Relaxed structures from a DFT study of BN(C(CH3)(NCH(CH3)2))(CH(CH3)2) adsorbed on Co(0001)

They can include metastable forms and reference structures, such as a clean host or a free molecule. Learned potentials proposed many of the starting structures, and made any amorphous part.

A slab (BC8Co100H17N2, net moment 162.4 μB), relaxed in rev-vdW-DF2 with the first 50 atoms held:
128
Lattice="12.3913 0 0 -6.1956 10.7311 0 0 0 25" pbc="T T F"
Co 0 1.431 6
Co 2.478 1.431 6
Co 4.956 1.431 6
Co 7.435 1.431 6
Co 9.913 1.431 6
Co -1.239 3.577 6
Co 1.239 3.577 6
Co 3.717 3.577 6
Co 6.196 3.577 6
Co 8.674 3.577 6
Co -2.478 5.723 6
Co 0 5.723 6
Co 2.478 5.723 6
Co 4.957 5.723 6
Co 7.435 5.723 6
Co -3.717 7.87 6
Co -1.239 7.87 6
Co 1.239 7.87 6
Co 3.717 7.87 6
Co 6.196 7.87 6
Co -4.957 10.016 6
Co -2.478 10.016 6
Co 0 10.016 6
Co 2.478 10.016 6
Co 4.957 10.016 6
Co 1.239 0.715 8.001
Co 3.717 0.715 8.001
Co 6.196 0.715 8.001
Co 8.674 0.715 8.001
Co 11.152 0.715 8.001
Co 0 2.862 8.001
Co 2.478 2.862 8.001
Co 4.957 2.862 8.001
Co 7.435 2.862 8.001
Co 9.913 2.862 8.001
Co -1.239 5.008 8.001
Co 1.239 5.008 8.001
Co 3.717 5.008 8.001
Co 6.196 5.008 8.001
Co 8.674 5.008 8.001
Co -2.478 7.154 8.001
Co 0 7.154 8.001
Co 2.478 7.154 8.001
Co 4.957 7.154 8.001
Co 7.435 7.154 8.001
Co -3.717 9.3 8.001
Co -1.239 9.3 8.001
Co 1.239 9.3 8.001
Co 3.717 9.3 8.001
Co 6.196 9.3 8.001
Co 0.008 1.421 10.022
Co 2.474 1.426 10.027
Co 4.954 1.434 10.043
Co 7.434 1.435 10.04
Co 3.713 3.58 10.039
Co 6.197 3.577 10.043
Co 8.684 3.577 10.044
Co -2.478 5.717 10.037
Co -0.01 5.722 10.035
Co 2.474 5.717 10.048
Co 7.428 5.721 10.044
Co -3.723 7.868 10.042
Co -1.246 7.876 10.034
Co 1.243 7.875 10.033
Co 3.718 7.864 10.042
Co 6.194 7.863 10.047
Co -4.957 10.009 10.045
Co -2.482 10.018 10.042
Co -0.001 10.021 10.042
Co 2.483 10.021 10.036
Co 4.956 10.005 10.033
Co 9.919 1.453 10.054
Co -1.238 3.591 10.069
Co 1.233 3.573 10.068
Co 4.952 5.719 10.052
Co 11.141 0.648 11.945
Co 1.26 0.692 11.973
Co 3.72 0.719 11.982
Co 6.194 0.727 11.984
Co 8.668 0.723 11.97
Co -0.043 2.761 12.035
Co 2.52 2.835 12.027
Co 4.958 2.864 11.984
Co 7.451 2.867 11.979
Co 3.715 5.002 11.991
Co 6.194 5 11.99
Co 8.666 5.021 11.971
Co 1.209 5.086 12.011
Co 4.953 7.149 11.991
Co -2.478 7.158 11.972
Co -0.013 7.214 11.953
Co 2.478 7.174 11.971
Co 7.435 7.152 11.99
Co -3.713 9.295 11.989
Co -1.244 9.317 11.986
Co 1.241 9.32 11.977
Co 3.707 9.288 11.983
Co 6.2 9.282 11.984
Co 9.932 2.891 12.075
Co -1.221 5.074 12.076
B 1.295 3.556 13.286
N -1.206 3.001 13.591
C -0.866 4.367 13.946
H 11.061 0.983 14.066
N 0.602 4.478 14.159
H 1.997 6.981 14.443
C 11.053 1.936 14.649
H 8.88 2.076 14.663
H -2.793 4.87 14.726
H 3.275 4.867 14.822
H 0.268 7.122 14.841
C -1.74 5.06 14.975
H -1.588 6.146 14.971
H 0.79 1.733 15.088
C 1.224 6.699 15.181
C 1.183 5.18 15.338
C 9.71 1.974 15.38
C -0.164 1.863 15.62
C 2.575 4.636 15.641
H 2.567 3.546 15.786
H 9.574 1.029 15.928
H -1.556 4.686 15.999
H 9.651 2.797 16.105
H 1.488 7.168 16.142
H 0.522 4.936 16.188
H -0.307 0.996 16.282
H -0.099 2.758 16.257
H 2.959 5.11 16.556

A slab (BC8Co100H17N2, net moment 164 μB), relaxed in rev-vdW-DF2 with the first 50 atoms held:
128
Lattice="12.3913 0 0 -6.1956 10.7311 0 0 0 25" pbc="T T F"
Co 0 1.431 6
Co 2.478 1.431 6
Co 4.956 1.431 6
Co 7.435 1.431 6
Co 9.913 1.431 6
Co -1.239 3.577 6
Co 1.239 3.577 6
Co 3.717 3.577 6
Co 6.196 3.577 6
Co 8.674 3.577 6
Co -2.478 5.723 6
Co 0 5.723 6
Co 2.478 5.723 6
Co 4.957 5.723 6
Co 7.435 5.723 6
Co -3.717 7.87 6
Co -1.239 7.87 6
Co 1.239 7.87 6
Co 3.717 7.87 6
Co 6.196 7.87 6
Co -4.957 10.016 6
Co -2.478 10.016 6
Co 0 10.016 6
Co 2.478 10.016 6
Co 4.957 10.016 6
Co 1.239 0.715 8.001
Co 3.717 0.715 8.001
Co 6.196 0.715 8.001
Co 8.674 0.715 8.001
Co 11.152 0.715 8.001
Co 0 2.862 8.001
Co 2.478 2.862 8.001
Co 4.957 2.862 8.001
Co 7.435 2.862 8.001
Co 9.913 2.862 8.001
Co -1.239 5.008 8.001
Co 1.239 5.008 8.001
Co 3.717 5.008 8.001
Co 6.196 5.008 8.001
Co 8.674 5.008 8.001
Co -2.478 7.154 8.001
Co 0 7.154 8.001
Co 2.478 7.154 8.001
Co 4.957 7.154 8.001
Co 7.435 7.154 8.001
Co -3.717 9.3 8.001
Co -1.239 9.3 8.001
Co 1.239 9.3 8.001
Co 3.717 9.3 8.001
Co 6.196 9.3 8.001
Co 0.002 1.43 10.05
Co 4.943 1.429 10.028
Co 7.45 1.434 10.007
Co 9.914 1.424 10.048
Co -1.237 3.574 10.05
Co 1.24 3.574 10.049
Co 3.715 3.58 10.04
Co 6.197 3.576 10.039
Co 8.679 3.58 10.043
Co -2.478 5.718 10.044
Co 0.004 5.724 10.044
Co 2.473 5.727 10.038
Co 4.958 5.721 10.038
Co 7.436 5.723 10.046
Co -3.716 7.869 10.041
Co -1.238 7.86 10.018
Co 3.716 7.873 10.033
Co 6.199 7.87 10.039
Co -4.96 10.016 10.041
Co -2.482 10.026 10.035
Co 4.951 10.019 10.039
Co 2.481 1.428 10.057
Co 1.231 7.899 10.077
Co 0.018 10.005 10.081
Co 2.446 10.005 10.081
Co 1.243 0.713 11.986
Co 3.745 0.704 12.015
Co 8.661 0.715 11.987
Co 11.153 0.716 11.989
Co 6.209 0.795 11.96
Co 0.002 2.859 11.995
Co 2.483 2.86 11.987
Co 4.957 2.871 11.975
Co 7.437 2.867 11.972
Co 9.911 2.858 11.989
Co -1.241 5.004 11.988
Co 1.239 5.003 11.983
Co 3.719 5.003 11.978
Co 6.195 5.007 11.986
Co 8.674 5.008 11.992
Co -2.483 7.149 11.977
Co 2.49 7.146 11.957
Co -0.018 7.152 11.979
Co 4.967 7.153 11.96
Co 7.436 7.154 11.988
Co -3.726 9.295 11.976
Co -1.293 9.26 11.98
Co 3.721 9.316 11.962
Co 6.193 9.302 11.981
Co 1.198 9.281 12.427
B -0.359 10.284 13.377
H 2.902 7.488 13.812
H 3.49 0.94 14.36
N 1.504 8.898 14.381
H 5.646 2.276 14.8
C 2.528 7.902 14.785
H 4.133 9.363 14.773
N -0.274 10.261 14.826
H 1.06 6.323 15.021
H -2.955 10.114 15.194
C 3.64 0.4 15.313
C 0.754 9.491 15.294
H 4.595 7.762 15.393
C 3.792 8.516 15.39
H 2.719 5.868 15.463
C 1.976 6.679 15.519
C 5.107 0.387 15.725
C 5.697 1.798 15.791
H 3.049 0.929 16.075
H 6.753 1.781 16.099
H 3.661 8.874 16.421
H 5.131 2.414 16.506
H 1.753 6.857 16.579
H -1.042 10.664 16.724
C 0.942 9.387 16.782
H 1.832 8.819 17.043
H 1.043 10.39 17.222
H 0.074 8.9 17.252

A slab (BC8Co100H17N2, net moment 162.5 μB), relaxed in rev-vdW-DF2 with the first 50 atoms held:
128
Lattice="12.3913 0 0 -6.1956 10.7311 0 0 0 25" pbc="T T F"
Co 0 1.431 6
Co 2.478 1.431 6
Co 4.956 1.431 6
Co 7.435 1.431 6
Co 9.913 1.431 6
Co -1.239 3.577 6
Co 1.239 3.577 6
Co 3.717 3.577 6
Co 6.196 3.577 6
Co 8.674 3.577 6
Co -2.478 5.723 6
Co 0 5.723 6
Co 2.478 5.723 6
Co 4.957 5.723 6
Co 7.435 5.723 6
Co -3.717 7.87 6
Co -1.239 7.87 6
Co 1.239 7.87 6
Co 3.717 7.87 6
Co 6.196 7.87 6
Co -4.957 10.016 6
Co -2.478 10.016 6
Co 0 10.016 6
Co 2.478 10.016 6
Co 4.957 10.016 6
Co 1.239 0.715 8.001
Co 3.717 0.715 8.001
Co 6.196 0.715 8.001
Co 8.674 0.715 8.001
Co 11.152 0.715 8.001
Co 0 2.862 8.001
Co 2.478 2.862 8.001
Co 4.957 2.862 8.001
Co 7.435 2.862 8.001
Co 9.913 2.862 8.001
Co -1.239 5.008 8.001
Co 1.239 5.008 8.001
Co 3.717 5.008 8.001
Co 6.196 5.008 8.001
Co 8.674 5.008 8.001
Co -2.478 7.154 8.001
Co 0 7.154 8.001
Co 2.478 7.154 8.001
Co 4.957 7.154 8.001
Co 7.435 7.154 8.001
Co -3.717 9.3 8.001
Co -1.239 9.3 8.001
Co 1.239 9.3 8.001
Co 3.717 9.3 8.001
Co 6.196 9.3 8.001
Co -0.004 1.421 10.032
Co 2.483 1.438 10.049
Co 4.952 1.436 10.041
Co 7.431 1.431 10.042
Co 9.908 1.428 10.042
Co -1.248 3.578 10.03
Co 1.238 3.58 10.027
Co 6.196 3.582 10.029
Co 8.67 3.578 10.041
Co -2.481 5.729 10.039
Co 0.002 5.728 10.025
Co 4.962 5.721 10.028
Co 7.439 5.724 10.039
Co -3.71 7.875 10.042
Co -1.239 7.877 10.043
Co 6.202 7.874 10.027
Co -4.95 10.018 10.039
Co 0.003 10.015 10.043
Co 2.476 10.011 10.043
Co 4.952 10.007 10.036
Co 3.718 3.59 10.08
Co 2.469 5.72 10.076
Co 1.25 7.859 10.053
Co 3.703 7.85 10.065
Co -2.475 10.023 10.051
Co -0.063 2.837 11.948
Co 1.223 0.704 11.971
Co 3.723 0.718 11.991
Co 6.193 0.715 11.984
Co 8.662 0.711 11.984
Co 11.134 0.702 11.977
Co 2.392 2.847 12.019
Co 4.997 2.841 12.036
Co 7.433 2.856 11.982
Co 9.895 2.856 11.985
Co 1.181 4.945 12.031
Co -1.248 5.004 11.963
Co 6.222 4.997 11.964
Co 8.679 5.006 11.985
Co -2.473 7.155 11.987
Co -0.014 7.151 11.967
Co 5.013 7.199 11.951
Co 7.462 7.162 11.965
Co -3.713 9.306 11.988
Co -1.232 9.305 11.991
Co 1.241 9.285 11.985
Co 3.707 9.297 11.978
Co 6.204 9.318 11.972
Co 3.773 5.104 12.069
Co 2.464 7.126 12.114
B 3.758 3.54 13.301
N 2.91 5.953 13.649
C 1.89 4.934 13.893
N 2.586 3.635 14.147
H 5.366 7.346 14.067
H 1.319 1.079 14.444
H 5.549 5.62 14.548
H 0.344 6.239 14.607
H 3.224 8.58 14.657
H 0.2 2.416 14.806
C 5.07 6.573 14.816
H 3.785 1.254 14.913
H 0.007 4.527 14.904
C 0.802 5.283 14.895
C 3.561 6.452 14.915
C 1.089 1.88 15.17
C 2.302 2.791 15.343
H 1.858 7.744 15.424
C 2.953 7.782 15.369
C 3.539 1.975 15.709
H 3.349 5.683 15.681
H 5.487 6.922 15.775
H 4.417 2.618 15.869
H 1.195 5.389 15.925
H 0.836 1.403 16.13
H 2.095 3.495 16.167
H 3.346 8.056 16.361
H 3.344 1.408 16.631

A slab (BC8Co100H17N2, net moment 163.9 μB), relaxed in rev-vdW-DF2 with the first 50 atoms held:
128
Lattice="12.3913 0 0 -6.1956 10.7311 0 0 0 25" pbc="T T F"
Co 0 1.431 6
Co 2.478 1.431 6
Co 4.956 1.431 6
Co 7.435 1.431 6
Co 9.913 1.431 6
Co -1.239 3.577 6
Co 1.239 3.577 6
Co 3.717 3.577 6
Co 6.196 3.577 6
Co 8.674 3.577 6
Co -2.478 5.723 6
Co 0 5.723 6
Co 2.478 5.723 6
Co 4.957 5.723 6
Co 7.435 5.723 6
Co -3.717 7.87 6
Co -1.239 7.87 6
Co 1.239 7.87 6
Co 3.717 7.87 6
Co 6.196 7.87 6
Co -4.957 10.016 6
Co -2.478 10.016 6
Co 0 10.016 6
Co 2.478 10.016 6
Co 4.957 10.016 6
Co 1.239 0.715 8.001
Co 3.717 0.715 8.001
Co 6.196 0.715 8.001
Co 8.674 0.715 8.001
Co 11.152 0.715 8.001
Co 0 2.862 8.001
Co 2.478 2.862 8.001
Co 4.957 2.862 8.001
Co 7.435 2.862 8.001
Co 9.913 2.862 8.001
Co -1.239 5.008 8.001
Co 1.239 5.008 8.001
Co 3.717 5.008 8.001
Co 6.196 5.008 8.001
Co 8.674 5.008 8.001
Co -2.478 7.154 8.001
Co 0 7.154 8.001
Co 2.478 7.154 8.001
Co 4.957 7.154 8.001
Co 7.435 7.154 8.001
Co -3.717 9.3 8.001
Co -1.239 9.3 8.001
Co 1.239 9.3 8.001
Co 3.717 9.3 8.001
Co 6.196 9.3 8.001
Co 2.479 1.426 10.041
Co 4.957 1.429 10.035
Co 7.434 1.426 10.039
Co 1.239 3.574 10.044
Co 3.715 3.58 10.04
Co 6.197 3.58 10.04
Co 8.672 3.573 10.045
Co -2.473 5.71 10.027
Co -0.008 5.71 10.024
Co 2.477 5.725 10.041
Co 4.956 5.725 10.047
Co 7.435 5.724 10.041
Co -3.731 7.881 10.009
Co 1.253 7.885 10.003
Co 3.722 7.873 10.043
Co 6.19 7.873 10.042
Co -4.955 10.022 10.045
Co 2.473 10.022 10.048
Co 4.955 10.021 10.048
Co -0.003 1.436 10.051
Co 9.913 1.435 10.052
Co -1.241 3.581 10.062
Co -1.24 7.892 10.07
Co -2.457 9.996 10.08
Co -0.025 9.996 10.08
Co -2.559 7.121 11.949
Co 0.083 7.125 11.942
Co 1.233 0.722 11.985
Co 3.715 0.732 11.966
Co 6.208 0.716 11.965
Co 8.673 0.72 11.989
Co 11.149 0.724 11.995
Co -0.004 2.874 11.996
Co 2.474 2.867 11.982
Co 4.959 2.873 11.964
Co 7.433 2.861 11.985
Co 9.913 2.874 11.997
Co -1.24 5.043 12.016
Co 1.243 5.005 11.981
Co 3.714 5.009 11.988
Co 6.196 5.01 11.989
Co 8.665 5.001 11.983
Co 2.485 7.156 11.973
Co 4.955 7.157 11.991
Co 7.422 7.154 11.975
Co -3.73 9.29 11.978
Co 1.231 9.294 11.985
Co 3.713 9.304 11.988
Co 6.19 9.304 11.987
Co -1.269 9.273 12.419
B -1.211 7.428 13.322
H 4.285 0.87 13.853
N -1.477 9.661 14.395
H -1.117 5.411 14.635
C 4.438 0.323 14.82
H 6.535 0.882 14.783
N -1.258 7.431 14.763
H -3.87 10.65 15.134
C -1.422 8.68 15.284
C 5.652 1.028 15.426
H 1.05 6.219 15.443
H 2.829 1.585 15.483
H 5.455 2.109 15.486
C -1.116 6.135 15.473
C 3.126 0.529 15.58
H -3.254 5.943 15.793
C 0.244 5.985 16.154
C -2.318 5.771 16.344
H 5.903 0.672 16.436
H 0.371 4.943 16.485
H -2.263 4.702 16.593
H 3.196 0.3 16.652
C -1.568 8.847 16.769
H 0.361 6.631 17.037
H -2.618 8.7 17.065
H -1.258 9.84 17.098
H -2.354 6.33 17.288
H -0.964 8.106 17.301
